Relaxed structures from a DFT study of these cases:
- an O vacancy with added N near the interface of amorphous HfO2 on amorphous InGa3Zn2O8
- an O vacancy near the interface of amorphous HfO2 on amorphous InGa3Zn2O8

They can include metastable forms and reference structures, such as a clean host or a free molecule. Learned potentials proposed many of the starting structures, and made any amorphous part.

A periodic cell (Ga30Hf40In10NO159Zn20, charge -1), relaxed in HSE06:
260
Lattice="11 0 0 0 11 0 0 0 25.96" pbc="T T T"
O 6.361 8.624 0.182
O 0.893 1.289 0.274
Ga 1.804 9.314 0.537
O 4.258 0.024 0.602
Ga 0.78 4.463 0.713
O 4.526 5.8 0.749
O 0.627 7.928 0.741
In 9.287 2.401 0.925
O 3.474 8.478 0.935
Zn 4.526 1.984 0.996
O 10.295 5.723 0.993
Zn 6.833 0.77 1.54
O 7.205 5.928 1.734
O 1.876 5.54 1.833
Zn 7.159 8.037 1.919
In 9.838 9.899 1.887
O 1.045 10.287 1.923
Ga 1.121 1.311 2.116
Zn 5.693 4.655 2.099
Ga 4.4 9.797 2.087
O 3.013 1.984 2.239
O 6.038 2.698 2.154
O 0.662 3.273 2.278
Ga 0.49 6.802 2.281
O 9.185 7.779 2.31
O 10.089 1.012 2.358
O 7.801 10.118 2.368
O 8.782 3.666 2.524
In 3.436 6.805 2.539
Ga 8.9 5.551 2.56
O 5.579 0.099 2.923
Zn 2.744 3.788 2.85
O 5.208 8.094 2.909
O 1.655 7.879 3.195
O 4.265 4.946 3.439
O 3.291 10.11 3.517
Zn 7.406 2.825 3.591
O 10.583 5.795 3.581
Zn 3.933 0.974 3.73
Ga 1.464 9.676 3.764
Ga 0.262 4.131 3.915
O 1.209 0.794 4.107
O 10.339 9.688 4.059
Ga 6.942 10.521 4.072
O 8.184 6.072 4.288
In 10.131 0.859 4.516
In 9.104 7.964 4.476
O 1.954 4.238 4.667
Ga 5.483 7.899 4.74
O 8.044 0.976 4.776
O 7.138 8.817 4.753
O 3.398 6.895 4.902
O 10.327 3.008 5.022
O 6.605 3.588 5.109
Ga 3.508 5.088 5.227
O 3.717 1.929 5.329
Ga 7.223 5.213 5.548
O 1.612 9.348 5.64
O 5.904 0.09 5.704
O 5.843 6.399 5.713
In 1.923 1.26 6.052
Ga 2.736 8.043 6.136
Zn 5.088 2.912 6.168
O 4.565 8.657 6.335
O 9.743 7.929 6.453
O 10.832 0.394 6.594
Ga 7.33 0.918 6.571
Zn 10.993 9.379 6.702
Ga 10.536 3.464 6.791
O 4.112 4.517 6.884
Ga 4.775 10.392 6.947
O 10.595 5.22 7.231
O 1.138 2.714 7.318
O 7.968 5.201 7.261
O 3.088 0.014 7.389
Zn 5.65 7.227 7.411
O 6.38 2.215 7.487
O 9.213 2.457 7.622
Ga 9.157 6.619 7.593
O 2.094 7.416 7.735
O 8.337 10.785 7.693
Ga 9.865 0.767 8.167
O 7.404 7.648 8.209
Zn 0.958 5.909 8.286
O 5.833 10.419 8.443
In 7.702 3.57 8.618
O 0.487 9.774 8.664
Ga 4.238 4.649 8.799
Ga 7.459 9.43 8.782
O 4.57 6.638 8.912
Ga 2.262 10.33 8.891
Zn 1.812 2.651 9.04
Zn 5.521 1.438 9.112
O 3.821 2.848 9.175
O 10.213 6.896 9.207
Ga 2.876 7.38 9.468
O 6.057 4.616 9.558
O 2.392 5.449 9.615
O 3.492 9.163 9.62
O 1.998 0.77 9.976
O 9.9 0.985 10.02
Ga 10.745 8.696 9.99
O 7.183 2.044 10.053
O 8.953 9.332 10.074
In 6.353 6.643 10.164
O 8.866 4.16 10.44
O 6.429 8.859 10.432
O 1.355 7.819 10.61
O 4.881 0.658 10.745
Ga 9.564 5.864 10.662
Ga 4.865 9.846 10.734
O 1.101 3.148 10.751
Ga 8.305 0.941 10.998
Zn 0.494 0.455 11.1
O 8.163 6.872 11.145
In 3.391 1.972 11.191
Ga 1.842 4.784 11.412
Zn 7.227 3.486 11.517
Ga 7.959 8.822 11.632
O 3.541 4.003 11.695
O 10.979 5.337 11.691
O 0.094 9.605 11.831
O 5.134 6.664 11.862
In 10.271 3.147 12.01
O 7.698 10.688 12.189
O 4.553 9.359 12.444
O 8.358 2.106 12.481
Ga 4.735 5.055 12.518
Ga 1.144 8.039 12.487
O 0.019 1.3 12.802
O 2.118 6.325 12.828
O 2.863 0.966 12.928
O 6.211 4.078 12.966
Zn 5.732 8.027 13.216
O 1.299 3.741 13.325
O 7.629 8.253 13.327
O 10.609 7.421 13.415
Zn 10.403 10.429 13.447
Zn 3.461 10.224 13.653
O 9.722 4.191 13.798
Hf 0.251 5.529 13.864
Hf 7.417 0.796 14.079
Hf 1.589 1.967 14.08
O 2.117 8.622 14.053
O 4.296 5.245 14.36
Zn 8.934 7.502 14.527
O 5.734 2.01 14.715
Hf 3.175 6.924 14.71
O 8.934 10.687 14.706
Hf 5.713 4.001 15.044
O 4.924 7.925 14.978
O 0.522 10.764 15.059
O 8.481 2.128 15.318
O 6.132 10.61 15.288
O 1.651 5.683 15.366
O 3.044 2.459 15.498
O 3.299 10.586 15.545
O 7.298 5.048 15.574
O 10.061 5.949 15.601
O 0.428 2.171 15.739
Hf 9.11 4.098 15.785
Hf 9.948 0.843 16.092
Hf 4.602 0.989 16.125
O 7.949 7.924 16.14
Hf 1.564 9.444 16.161
Hf 6.146 8.851 16.456
O 2.7 7.673 16.602
O 10.986 8.098 16.72
O 5.4 3.91 17.035
O 10.93 4.1 17.038
Hf 0.661 6.187 17.084
Hf 1.812 2.979 17.15
O 10.073 10.373 17.488
O 5.921 1.182 17.639
O 5.462 7.154 17.561
O 8.414 4.252 17.691
Hf 6.812 5.583 17.825
Hf 9.113 8.479 17.755
O 9.506 1.818 17.869
O 3.471 1.871 17.894
O 7.458 9.663 17.939
O 2.138 10.088 17.892
O 2.142 4.82 18.014
O 4.921 9.673 17.955
O 1.016 1.753 18.535
Hf 3.654 8.05 18.453
O 8.214 6.818 18.664
Hf 5.246 2.816 18.835
Hf 10.018 3.626 18.886
O 10.718 5.745 18.901
O 1.624 7.492 18.991
Hf 10.059 0.406 19.238
Hf 6.375 10.919 19.249
Hf 2.636 0.49 19.323
O 6.046 4.731 19.437
O 10.098 8.423 19.559
O 3.789 6.422 19.695
O 6.878 2.07 19.831
Hf 1.733 5.612 19.941
O 4.585 0.92 19.989
O 3.224 9.382 20.097
O 8.351 10.787 20.115
O 8.801 4.488 20.234
O 0.754 10.76 20.154
O 0.682 3.885 20.3
Hf 9.431 6.458 20.439
O 9.829 2.058 20.455
O 4.152 3.438 20.464
Hf 0.936 8.751 20.544
O 6.127 9.749 20.973
O 2.303 1.629 21.105
Hf 4.667 5.315 21.233
Hf 7.551 3.268 21.319
O 0.367 6.774 21.275
O 8.036 7.661 21.296
Hf 0.497 2.292 21.539
O 2.591 5.587 21.778
Hf 8.13 9.591 21.776
Hf 4.329 9.031 21.873
O 10.303 9.468 21.943
Hf 4.134 2.013 22.024
O 6.56 4.892 22.012
O 5.272 7.171 22.012
O 2.24 8.417 22.174
O 9.047 5.651 22.425
O 6.127 2.163 22.496
O 4.079 10.942 22.477
Hf 7.223 6.651 22.929
O 8.555 2.85 23.011
O 4.163 4.017 22.962
O 0.344 3.49 23.105
Hf 1.57 6.742 23.14
O 0.419 0.925 23.228
O 7.236 8.674 23.48
O 8.702 10.719 23.45
Hf 10.683 10.137 23.775
Hf 9.609 4.42 23.947
O 3.127 1.729 23.983
O 0.244 8.193 23.993
O 4.348 8.927 24.026
Hf 6.941 2.212 24.433
O 0.181 5.783 24.406
O 3.122 6.466 24.446
O 5.967 0.28 24.475
O 5.823 6.039 24.515
Hf 3.844 10.858 24.526
Hf 1.245 2.248 24.637
O 8.496 6.425 24.716
Hf 4.034 4.578 24.845
O 1.895 10.147 24.884
Hf 7.479 10.047 25.019
O 8.023 3.82 25.249
O 5.298 3.044 25.412
Hf 10.193 7.275 25.438
Hf 4.722 7.53 25.415
O 10.606 3.397 25.581
O 2.261 3.871 25.55
O 9.5 9.39 25.632
N 7.939 1.036 25.943
Zn 7.196 5.45 25.85

A periodic cell (Ga30Hf40In10O160Zn20), relaxed in r2SCAN:
260
Lattice="11 0 0 0 11 0 0 0 25.96" pbc="T T T"
O 8.218 1.029 0.003
Ga 1.033 4.862 0.078
O 0.775 1.22 0.343
O 5.782 8.747 0.399
Ga 1.672 9.323 0.479
Zn 7.158 3.841 0.657
O 9.997 5.859 0.716
O 0.165 8.234 0.716
O 4.166 10.989 0.668
O 4.36 5.744 0.786
O 3.191 8.357 0.893
Zn 4.817 1.844 0.959
In 9.855 2.215 1.043
Zn 7.289 7.625 1.184
O 8.03 9.54 1.206
O 1.575 5.686 1.576
O 7.196 5.718 1.577
Zn 7.506 0.385 1.692
Ga 4.636 9.498 1.829
In 9.956 9.597 2.037
O 1.117 10.306 1.99
Ga 1.491 1.215 2.12
O 5.975 2.96 2.104
O 8.638 3.511 2.238
Zn 5.509 4.975 2.228
Ga 0.159 6.813 2.166
O 3.235 1.867 2.267
O 9.399 0.662 2.448
O 0.497 2.773 2.447
Ga 8.855 5.416 2.468
In 3.161 6.698 2.503
O 9.313 7.569 2.531
O 5.008 7.783 2.868
O 5.998 10.986 2.867
O 1.427 7.834 3.156
O 10.527 5.488 3.396
O 3.583 9.941 3.412
Zn 7.34 2.787 3.52
Zn 3.152 3.265 3.517
O 4.141 4.94 3.579
Zn 4.215 0.73 3.667
Ga 1.757 9.604 3.706
Ga 0.324 3.945 3.855
O 1.243 0.606 4.085
O 8.074 5.86 4.235
O 10.005 9.63 4.255
In 10.097 0.812 4.472
In 8.835 7.801 4.541
Ga 6.804 10.557 4.478
Ga 5.264 7.795 4.673
O 6.936 8.768 4.725
O 1.919 4.175 4.77
O 8.01 0.945 4.908
O 10.28 2.914 5.011
O 3.25 6.94 4.971
O 3.691 1.928 5.094
O 6.55 3.436 5.107
Ga 3.43 5.165 5.361
Ga 7.102 5.094 5.542
O 1.654 9.377 5.587
O 5.742 6.331 5.701
O 5.838 0.209 5.918
In 1.911 1.137 6.015
Zn 5.016 2.812 6.191
Ga 2.686 8.069 6.274
Zn 10.808 9.342 6.251
O 9.703 7.768 6.426
O 4.532 8.635 6.402
O 10.812 0.31 6.53
Ga 7.493 1.1 6.74
Ga 10.463 3.307 6.793
O 4.057 4.436 6.928
Ga 4.775 10.332 7.112
O 7.877 5.146 7.247
O 1.091 2.578 7.302
O 3.076 0.015 7.407
O 10.502 5.032 7.393
Zn 5.658 7.187 7.402
O 9.078 2.241 7.547
O 6.298 2.257 7.571
Ga 9.114 6.522 7.629
O 8.318 10.684 7.735
O 1.981 7.389 7.799
Ga 9.965 0.484 8.216
O 7.39 7.594 8.238
Zn 0.896 5.822 8.357
O 5.795 10.371 8.616
In 7.709 3.556 8.657
O 0.352 9.866 8.668
Ga 7.454 9.378 8.847
Ga 4.217 4.625 8.855
O 4.551 6.612 8.901
Ga 2.174 10.315 8.883
Zn 1.77 2.621 9.023
Zn 5.475 1.485 9.188
O 3.781 2.824 9.187
O 10.196 6.873 9.213
Ga 2.854 7.353 9.496
O 3.454 9.151 9.546
O 6.038 4.579 9.634
O 2.378 5.435 9.652
O 1.968 0.746 9.978
O 9.903 0.984 10.027
Ga 10.723 8.678 9.982
O 7.181 2.025 10.08
O 8.948 9.305 10.119
In 6.341 6.62 10.192
O 8.872 4.149 10.433
O 6.431 8.812 10.492
O 1.325 7.834 10.614
Ga 9.562 5.859 10.693
Ga 4.857 9.854 10.656
O 4.864 0.672 10.806
O 1.14 3.118 10.759
Ga 8.318 0.925 11.015
Zn 0.483 0.437 11.125
In 3.327 1.966 11.212
O 8.159 6.848 11.205
Zn 7.199 3.48 11.507
Ga 1.86 4.756 11.459
O 3.578 3.995 11.715
O 10.98 5.306 11.704
Ga 7.964 8.802 11.69
O 5.079 6.66 11.863
O 0.085 9.606 11.883
In 10.255 3.157 12.026
O 7.729 10.674 12.222
O 4.464 9.315 12.357
O 8.335 2.116 12.498
Ga 1.133 8.048 12.505
Ga 4.758 5.046 12.554
O 10.967 1.302 12.796
O 2.128 6.329 12.834
O 2.803 0.931 12.931
O 6.304 4.163 12.99
Zn 5.687 8.05 13.164
O 1.312 3.725 13.306
O 10.592 7.385 13.413
O 7.585 8.244 13.383
Zn 10.389 10.443 13.472
Zn 3.47 10.221 13.614
O 9.729 4.2 13.856
Hf 0.278 5.511 13.889
Hf 7.435 0.835 14.085
Hf 1.537 1.928 14.095
O 2.098 8.624 14.079
O 4.367 5.245 14.411
Zn 8.933 7.431 14.498
O 5.731 2.064 14.723
Hf 3.207 6.925 14.705
O 8.96 10.715 14.74
O 4.942 7.956 14.958
Hf 5.86 4.053 15.05
O 0.614 10.923 15.053
O 6.143 10.637 15.223
O 8.441 2.164 15.357
O 1.718 5.64 15.368
O 2.985 2.38 15.508
O 3.357 10.553 15.512
O 7.447 5.072 15.644
O 0.289 2.37 15.679
O 10.157 5.933 15.66
Hf 9.262 4.054 15.887
Hf 9.966 0.915 16.098
Hf 4.626 0.99 16.109
O 8.009 7.906 16.12
Hf 1.61 9.508 16.136
Hf 6.211 8.889 16.375
O 2.725 7.675 16.596
O 0.048 8.148 16.658
Hf 1.861 3.022 17.147
O 5.493 4.05 17.062
Hf 0.772 6.254 17.073
O 0.039 4.145 17.162
O 5.549 7.225 17.54
O 10.229 10.435 17.459
O 6.01 1.256 17.569
Hf 9.199 8.584 17.649
O 8.524 4.359 17.816
Hf 6.891 5.65 17.797
O 7.569 9.791 17.79
O 3.572 1.931 17.887
O 9.576 1.901 17.872
O 5.001 9.758 17.859
O 2.25 10.08 17.885
O 2.282 4.857 18.002
Hf 3.749 8.123 18.417
O 1.122 1.717 18.471
O 8.275 6.969 18.658
Hf 5.353 2.868 18.791
O 10.829 5.831 18.889
Hf 10.115 3.726 18.983
O 1.725 7.551 18.985
Hf 10.167 0.458 19.228
Hf 6.499 10.983 19.166
Hf 2.766 0.512 19.292
O 6.249 4.784 19.5
O 10.195 8.54 19.484
O 3.926 6.483 19.654
O 7.015 2.167 19.754
Hf 1.858 5.648 19.894
O 4.725 0.954 19.956
O 3.335 9.443 20.084
O 8.435 10.833 20.066
O 0.869 10.812 20.167
O 0.846 3.905 20.277
Hf 9.498 6.709 20.302
O 9.989 2.115 20.411
O 4.307 3.467 20.439
O 9.053 4.7 20.506
Hf 1.056 8.803 20.507
O 6.217 9.708 20.793
O 2.454 1.624 21.098
Hf 7.581 3.434 21.241
Hf 4.814 5.368 21.201
O 0.411 6.81 21.256
Hf 0.649 2.299 21.533
O 8.267 7.654 21.575
O 2.734 5.588 21.703
Hf 8.124 9.714 21.793
Hf 4.456 9.066 21.857
O 10.306 9.572 21.933
Hf 4.281 2.026 22.003
O 5.308 7.207 22.02
O 6.724 5.043 22.089
O 2.312 8.455 22.128
O 6.294 2.199 22.439
O 4.37 10.97 22.505
O 8.811 2.895 22.753
O 4.31 3.98 22.907
O 0.621 3.478 23.127
Hf 1.675 6.701 23.061
O 0.512 0.976 23.207
Hf 7.122 6.824 23.224
O 8.268 0.109 23.33
O 6.933 8.907 23.33
O 9.018 5.998 23.61
Hf 0.062 10.045 23.698
O 0.445 8.078 23.941
O 3.285 1.669 24.004
Hf 9.784 4.199 23.979
O 4.238 8.873 24.006
Hf 7.367 1.828 24.152
O 3.08 6.309 24.421
O 0.389 5.706 24.478
O 5.739 6.055 24.551
Hf 4.05 10.814 24.565
Hf 1.418 2.146 24.663
O 6.064 0.254 24.755
Hf 4.308 4.448 24.814
O 1.913 10.228 24.856
O 9.653 9.565 24.967
O 8.246 3.508 25.098
Hf 7.593 9.824 25.074
Hf 9.976 7.267 25.154
O 7.966 7.641 25.2
O 5.592 2.993 25.407
Hf 4.484 7.418 25.425
O 2.477 3.775 25.468
O 10.845 3.424 25.584
